Relaxed point defects in AlInN2 (Pna21)

Each is one defect in a periodic cell, named by the atoms that it adds and removes. Nearby atoms may have rearranged, and its site needn't be the most stable one. Unless it was free, the lattice is the bulk crystal's, which may come from another functional.

Al in place of one N atom (Al17In16N31, charge +1, atomic moments summing to 0.6 μB), loosely relaxed in r2SCAN:
64
Lattice="-5.7141 -6.6458 5.3595 5.7141 -6.6458 5.3595 -5.7141 6.6458 5.3595" pbc="T T T"
N 0.58 -2.292 2.143
N -2.335 -1.047 2.284
Al -0.484 -0.834 2.684
N -3.225 -2.698 4.63
N -0.322 -0.615 4.598
N -3.4 -5.704 4.713
N 2.245 -5.72 4.812
N -0.598 -4.298 4.839
N -3.445 0.978 4.862
Al 3.167 -4.151 5.22
In 0.495 -2.498 5.312
In -2.361 -0.849 5.291
In -5.147 4.097 5.326
Al 0.427 -5.804 5.361
Al -2.427 -4.206 5.377
In -5.201 -2.524 5.416
Al -5.276 0.829 5.378
Al -2.449 2.478 5.429
Al -6.52 -5.278 6.624
N 3.326 -4.12 7.137
N 0.356 -5.978 7.24
N -2.512 -4.046 7.259
N -5.397 0.722 7.255
N -2.644 2.621 7.3
N -2.211 -0.998 7.444
N -2.253 -7.621 7.533
N 0.679 -2.442 7.458
N -7.899 -1.073 7.479
N 0.603 -8.962 7.63
N -5.007 -2.201 7.55
Al -3.332 -9.087 8.03
In -3.56 -5.821 8.047
In -0.528 -4.193 8.018
Al -3.215 -2.479 8.035
Al -0.422 -1.005 7.956
In -3.39 0.732 8.014
In -6.192 2.544 8.032
Al 2.398 -9.196 8.137
Al -0.44 -7.454 8.08
In 2.324 -5.847 8.056
Al -6.12 -0.806 8.054
In -5.84 -3.95 8.559
N -0.339 -0.865 9.799
N -3.224 -9.252 9.889
N -8.853 -2.688 9.883
N -3.152 -2.613 9.936
N -6.067 -0.674 9.939
N -0.312 -7.351 9.952
N -0.597 -11.056 10.241
N -0.579 -4.322 10.192
N -3.432 -5.676 10.378
In -2.308 -7.484 10.667
N -6.251 -4.223 10.663
Al -2.385 -4.139 10.73
In -8.065 -0.84 10.717
In -2.242 -0.827 10.788
Al -5.233 -5.822 10.905
In -5.068 -2.323 10.854
N -2.473 -3.956 12.605
N -5.302 -5.97 12.921
In -3.125 -5.855 13.23
In -6.317 -4.044 13.177
Al -3.2 -9.221 13.345
Al -5.2 -5.895 15.09
